Relaxed structures: C2/m Pt3Si(110) on Pnma SnSe(100)

3 cells of Pt3Si(110) on 4 of SnSe(100), with [1-1-2] along [001]; the film is strained by −0.2% and −2.5% in the plane and +1.6% along its normal. The learned potential PET-MAD placed the film on the substrate, for up to three pairs of terminations. DFT then relaxed up to 6 Å on each side of the interface, with the rest of the substrate held and the rest of the film rigid, and the same atoms of each slab alone.

The interface (54 Pt, 32 Se, 18 Si and 32 Sn atoms), relaxed in r2SCAN+rVV10:
136
Lattice="0 9.2161 0 -8.2244 -4.6081 0 0 0 48" pbc="T T F"
Sn -5.156 -0.482 6.708
Sn -1.044 -0.482 6.708
Sn -5.156 4.126 6.708
Sn -1.044 4.126 6.708
Se -7.212 -2.338 7.013
Se -7.212 2.27 7.013
Se -3.1 2.27 7.013
Se -3.1 6.878 7.013
Se -5.158 -0.033 9.41
Se -1.046 -0.033 9.41
Se -5.158 4.575 9.41
Se -1.046 4.575 9.41
Sn -7.215 -2.798 9.712
Sn -7.215 1.81 9.712
Sn -3.103 1.81 9.712
Sn -3.103 6.418 9.712
Sn -5.14 -1.739 12.472
Sn -5.14 2.869 12.472
Sn -1.028 2.869 12.472
Sn -1.028 7.477 12.472
Se -7.196 0.089 12.807
Se -3.084 0.089 12.807
Se -7.196 4.697 12.807
Se -3.084 4.697 12.807
Se -5.14 -2.216 15.197
Se -5.14 2.393 15.197
Se -1.028 2.393 15.197
Se -1.028 7.001 15.197
Sn -7.196 0.565 15.532
Sn -3.084 0.565 15.532
Sn -7.196 5.173 15.532
Sn -3.084 5.173 15.532
Sn -5.14 -0.565 18.215
Sn -1.028 -0.565 18.215
Sn -5.14 4.043 18.215
Sn -1.028 4.043 18.215
Se -7.196 -2.393 18.55
Se -7.196 2.215 18.55
Se -3.084 2.216 18.55
Se -3.084 6.824 18.55
Se -5.14 -0.089 20.94
Se -1.028 -0.089 20.94
Se -5.14 4.52 20.94
Se -1.028 4.519 20.94
Sn -7.196 -2.869 21.275
Sn -7.196 1.739 21.275
Sn -3.084 1.739 21.275
Sn -3.084 6.347 21.275
Sn -5.203 2.872 23.82
Sn -1.054 7.478 23.828
Sn -0.974 2.882 23.916
Sn -5.13 -1.757 24.112
Se -3.13 4.692 24.174
Se -3.054 0.01 24.409
Se -7.258 4.659 24.416
Se -7.126 0.054 24.474
Se -5.124 2.474 26.512
Se -1.117 6.867 26.511
Se -1.016 2.712 26.586
Se -5.164 -2.453 26.871
Sn -3.011 4.923 26.854
Sn -7.332 0.638 27.242
Sn -6.888 4.677 27.243
Sn -2.849 0.816 27.278
Pt -5.868 0.301 29.439
Pt -0.333 0.306 29.367
Pt -3.111 4.87 29.443
Pt -5.039 -2.323 29.593
Pt -3.121 -0.367 29.7
Pt -7.762 2.289 29.681
Pt -2.254 2.28 29.692
Pt -0.389 4.272 29.731
Si -4.638 2.287 29.823
Pt -5.883 4.263 29.771
Si -1.903 6.845 29.787
Si -7.407 -2.334 29.892
Si -7.729 0.933 31.725
Si -2.235 0.938 31.717
Si -4.986 5.586 31.686
Pt -6.521 -1.071 31.823
Pt -3.801 3.562 31.818
Pt -1.059 8.149 31.776
Pt -7.388 -3.735 31.911
Pt -4.636 0.888 31.854
Pt -1.904 5.489 31.878
Pt -3.751 -1.679 32.215
Pt -1.006 2.917 32.249
Pt -6.503 2.909 32.261
Pt -5.688 -2.88 33.948
Pt -2.959 1.723 33.936
Pt -0.225 6.333 33.949
Pt -7.556 -0.855 34.366
Si -4.475 -0.882 34.43
Pt -2.073 -0.855 34.366
Pt -5.689 1.105 34.407
Pt -0.206 1.105 34.407
Si -7.217 3.727 34.43
Si -1.734 3.727 34.43
Pt -4.814 3.753 34.366
Pt -2.947 5.713 34.407
Si -7.617 -2.2 36.401
Pt -3.663 0.42 36.424
Si -4.875 2.408 36.401
Pt -6.404 5.028 36.424
Pt -0.921 5.028 36.424
Si -2.134 7.016 36.401
Pt -4.536 -2.226 36.465
Pt -7.278 2.382 36.465
Pt -1.795 2.382 36.465
Pt -6.391 -0.199 36.889
Pt -0.908 -0.199 36.889
Pt -3.65 4.41 36.889
Pt -2.862 -1.376 38.545
Pt -5.604 3.232 38.545
Pt -0.121 3.232 38.545
Pt -7.479 -3.961 38.941
Pt -4.737 0.647 38.941
Pt -1.996 5.255 38.941
Pt -5.539 -2.003 39.014
Pt -2.798 2.605 39.014
Pt -0.056 7.213 39.014
Si -7.122 0.589 39.148
Si -1.639 0.589 39.148
Si -4.38 5.197 39.148
Pt -7.112 -0.774 41.123
Si -4.748 -0.766 41.129
Pt -1.629 -0.774 41.123
Pt -6.247 1.853 41.07
Pt -0.764 1.853 41.07
Si -7.49 3.842 41.129
Pt -4.371 3.834 41.123
Si -2.007 3.842 41.129
Pt -3.506 6.461 41.07
Pt -6.257 -3.421 41.313
Pt -3.515 1.187 41.313
Pt -0.774 5.795 41.313

The strained slab of C2/m Pt3Si(110) alone (54 Pt and 18 Si atoms), relaxed in r2SCAN+rVV10:
72
Lattice="0 9.2161 0 -8.2244 -4.6081 0 0 0 25.6" pbc="T T F"
Pt -5.904 0.383 6.886
Pt -0.421 0.382 6.885
Pt -3.163 4.991 6.886
Si -7.393 -2.287 7.07
Pt -5.041 -2.272 7.06
Pt -3.158 -0.3 7.137
Pt -7.783 2.335 7.06
Si -4.652 2.322 7.07
Pt -2.3 2.335 7.06
Pt -5.9 4.309 7.137
Pt -0.416 4.308 7.138
Si -1.91 6.929 7.071
Si -7.765 0.972 9.041
Si -2.282 0.972 9.041
Si -5.024 5.58 9.041
Pt -6.59 -1.052 9.189
Pt -3.849 3.556 9.189
Pt -1.107 8.165 9.189
Pt -7.419 -3.704 9.269
Pt -4.678 0.904 9.269
Pt -1.936 5.512 9.269
Pt -3.791 -1.673 9.651
Pt -6.532 2.936 9.652
Pt -1.049 2.935 9.652
Pt -5.739 -2.866 11.319
Pt -2.997 1.742 11.319
Pt -0.256 6.35 11.319
Pt -7.591 -0.835 11.748
Pt -2.108 -0.835 11.748
Pt -4.85 3.773 11.748
Si -4.511 -0.862 11.812
Pt -5.724 1.125 11.789
Pt -0.241 1.125 11.789
Si -7.252 3.746 11.812
Si -1.769 3.746 11.812
Pt -2.983 5.733 11.789
Si -7.652 -2.181 13.782
Pt -4.572 -2.207 13.847
Pt -3.698 0.44 13.805
Pt -7.313 2.401 13.847
Si -4.911 2.427 13.782
Pt -1.83 2.401 13.847
Pt -6.439 5.048 13.805
Pt -0.957 5.048 13.805
Si -2.169 7.035 13.782
Pt -6.427 -0.179 14.27
Pt -0.944 -0.179 14.27
Pt -3.685 4.429 14.27
Pt -2.898 -1.356 15.927
Pt -5.639 3.252 15.927
Pt -0.156 3.252 15.927
Pt -7.514 -3.941 16.323
Pt -4.773 0.667 16.323
Pt -2.031 5.275 16.323
Pt -5.575 -1.983 16.395
Pt -2.833 2.625 16.395
Pt -0.092 7.233 16.395
Si -7.157 0.609 16.529
Si -1.674 0.609 16.529
Si -4.416 5.217 16.529
Pt -7.148 -0.755 18.504
Pt -1.665 -0.755 18.504
Si -4.784 -0.746 18.51
Pt -6.283 1.873 18.452
Pt -0.8 1.873 18.452
Si -7.525 3.862 18.51
Pt -4.406 3.853 18.504
Si -2.042 3.862 18.51
Pt -3.541 6.481 18.452
Pt -6.292 -3.401 18.695
Pt -3.551 1.207 18.695
Pt -0.809 5.815 18.695

The interface (54 Pt, 32 Se, 18 Si and 32 Sn atoms), relaxed in r2SCAN+rVV10:
136
Lattice="0 9.2161 0 -8.2244 -4.6081 0 0 0 48" pbc="T T F"
Sn -5.156 -0.482 6.761
Sn -1.044 -0.482 6.761
Sn -5.156 4.126 6.761
Sn -1.044 4.126 6.761
Se -7.212 -2.338 7.066
Se -7.212 2.27 7.066
Se -3.1 2.27 7.066
Se -3.1 6.878 7.066
Se -5.158 -0.033 9.463
Se -1.046 -0.033 9.463
Se -5.158 4.575 9.463
Se -1.046 4.575 9.463
Sn -7.215 -2.798 9.766
Sn -7.215 1.81 9.766
Sn -3.103 1.81 9.766
Sn -3.103 6.418 9.766
Sn -5.14 -1.739 12.525
Sn -5.14 2.869 12.525
Sn -1.028 2.869 12.525
Sn -1.028 7.477 12.525
Se -7.196 0.089 12.861
Se -3.084 0.089 12.861
Se -7.196 4.697 12.861
Se -3.084 4.697 12.861
Se -5.14 -2.216 15.25
Se -5.14 2.393 15.25
Se -1.028 2.393 15.25
Se -1.028 7.001 15.25
Sn -7.196 0.565 15.585
Sn -3.084 0.565 15.585
Sn -7.196 5.173 15.585
Sn -3.084 5.173 15.585
Sn -5.14 -0.565 18.268
Sn -1.028 -0.565 18.268
Sn -5.14 4.043 18.268
Sn -1.028 4.043 18.268
Se -7.196 -2.393 18.604
Se -7.196 2.215 18.604
Se -3.084 2.216 18.604
Se -3.084 6.824 18.604
Se -5.14 -0.089 20.993
Se -1.028 -0.089 20.993
Se -5.14 4.52 20.993
Se -1.028 4.519 20.993
Sn -7.196 -2.869 21.328
Sn -7.196 1.739 21.328
Sn -3.084 1.739 21.328
Sn -3.084 6.347 21.328
Sn -0.978 7.541 23.849
Sn -5.146 -1.695 23.868
Sn -5.117 2.861 24.082
Se -7.232 0.089 24.192
Sn -1.038 2.836 24.164
Se -3.031 0.141 24.268
Se -7.12 4.68 24.288
Se -3.099 4.579 24.678
Se -1.025 7.028 26.55
Se -5.197 -1.883 26.562
Se -5.282 2.121 26.919
Se -0.867 2.131 26.923
Sn -3.282 0.206 27.01
Sn -7.378 0.359 26.962
Sn -7.342 4.652 27.24
Sn -3.33 5.494 27.416
Pt -5.27 4.974 29.401
Pt -2.481 0.231 29.493
Pt -7.935 0.352 29.526
Pt -5.912 2.306 29.536
Pt -0.574 2.299 29.495
Si -6.428 -2.264 29.699
Pt -2.447 4.254 29.685
Si -0.907 6.925 29.665
Pt -3.288 6.853 29.772
Si -3.585 2.207 29.867
Pt -7.903 4.309 29.869
Pt -5.174 -0.311 29.978
Pt -7.261 -1.307 31.725
Pt -4.469 3.4 31.734
Pt -1.71 7.965 31.743
Si -3.215 5.369 31.909
Pt -1.72 2.696 32.038
Pt -0.854 5.333 32.019
Si -5.963 0.649 32.099
Pt -3.58 0.741 32.085
Si -0.482 0.724 32.078
Pt -7.141 2.652 32.051
Pt -6.341 5.341 32.053
Pt -4.473 -1.888 32.238
Pt -7.942 -2.636 34.119
Pt -5.18 1.966 34.111
Si -6.375 3.957 34.108
Si -0.913 3.969 34.099
Pt -2.421 6.528 34.074
Pt -6.058 -0.662 34.193
Si -3.601 -0.684 34.195
Pt -3.3 3.937 34.156
Pt -0.544 8.542 34.164
Pt -7.899 1.361 34.562
Pt -2.416 1.361 34.562
Pt -5.158 5.969 34.562
Pt -4.374 0.16 36.263
Pt -7.115 4.768 36.263
Pt -1.632 4.768 36.263
Si -5.89 -2.448 36.746
Pt -7.104 -0.462 36.723
Pt -1.621 -0.462 36.723
Pt -6.229 2.187 36.682
Si -3.148 2.16 36.746
Pt -0.746 2.187 36.682
Pt -4.362 4.146 36.723
Pt -3.488 6.795 36.682
Si -0.407 6.768 36.746
Pt -5.065 -1.129 38.651
Pt -3.202 0.848 38.748
Pt -7.807 3.479 38.651
Pt -2.324 3.479 38.651
Pt -5.943 5.456 38.748
Pt -0.46 5.456 38.748
Si -6.334 0.793 38.992
Si -0.851 0.793 38.992
Si -3.592 5.401 38.992
Pt -7.869 -1.798 39.123
Pt -5.127 2.81 39.123
Pt -2.386 7.419 39.123
Pt -7.148 1.891 41.014
Pt -1.665 1.891 41.014
Pt -4.407 6.499 41.014
Pt -6.274 -0.689 41.113
Pt -3.533 3.919 41.113
Pt -0.791 8.527 41.113
Pt -7.069 -3.404 41.278
Si -3.138 -0.752 41.276
Pt -4.327 1.204 41.278
Si -5.879 3.856 41.276
Si -0.396 3.856 41.276
Pt -1.586 5.812 41.278

The strained slab of C2/m Pt3Si(110) alone (54 Pt and 18 Si atoms), relaxed in r2SCAN+rVV10:
72
Lattice="0 9.2161 0 -8.2244 -4.6081 0 0 0 25.6" pbc="T T F"
Si -6.401 -2.346 6.941
Pt -7.94 0.315 6.923
Pt -2.457 0.315 6.923
Si -3.659 2.262 6.941
Pt -5.198 4.923 6.923
Si -0.918 6.87 6.941
Pt -5.996 2.187 7.093
Pt -0.513 2.187 7.094
Pt -3.255 6.795 7.094
Pt -5.129 -0.396 7.185
Pt -7.87 4.212 7.184
Pt -2.387 4.212 7.187
Pt -7.166 -1.274 9.085
Pt -4.425 3.334 9.085
Pt -1.683 7.942 9.085
Si -5.944 0.732 9.213
Si -0.461 0.732 9.212
Si -3.202 5.34 9.216
Pt -3.584 0.697 9.461
Pt -6.325 5.305 9.46
Pt -0.842 5.305 9.461
Pt -4.463 -1.924 9.557
Pt -7.204 2.684 9.557
Pt -1.721 2.684 9.557
Pt -7.932 -2.663 11.45
Pt -5.191 1.945 11.45
Pt -2.449 6.554 11.45
Pt -6.063 -0.654 11.548
Si -3.635 -0.652 11.508
Si -6.377 3.956 11.508
Pt -3.321 3.954 11.548
Si -0.893 3.956 11.508
Pt -0.58 8.562 11.548
Pt -7.901 1.374 11.937
Pt -2.418 1.374 11.937
Pt -5.16 5.982 11.937
Pt -4.375 0.173 13.639
Pt -7.117 4.781 13.639
Pt -1.634 4.781 13.639
Si -5.891 -2.435 14.121
Pt -7.105 -0.448 14.098
Pt -1.622 -0.448 14.098
Pt -6.231 2.2 14.058
Si -3.15 2.173 14.121
Pt -0.748 2.2 14.058
Pt -4.364 4.16 14.098
Pt -3.49 6.808 14.058
Si -0.409 6.781 14.121
Pt -5.067 -1.115 16.027
Pt -7.808 3.493 16.027
Pt -2.325 3.493 16.027
Pt -3.204 0.862 16.124
Pt -5.945 5.47 16.124
Pt -0.462 5.47 16.124
Si -6.336 0.807 16.367
Si -0.853 0.807 16.367
Si -3.594 5.415 16.367
Pt -7.87 -1.784 16.498
Pt -5.129 2.824 16.498
Pt -2.388 7.432 16.498
Pt -7.15 1.904 18.39
Pt -1.667 1.904 18.39
Pt -4.409 6.512 18.39
Pt -6.276 -0.676 18.489
Pt -3.534 3.932 18.489
Pt -0.793 8.54 18.489
Pt -7.07 -3.39 18.654
Si -3.14 -0.738 18.651
Pt -4.329 1.218 18.654
Si -5.881 3.87 18.651
Si -0.398 3.87 18.651
Pt -1.587 5.826 18.654
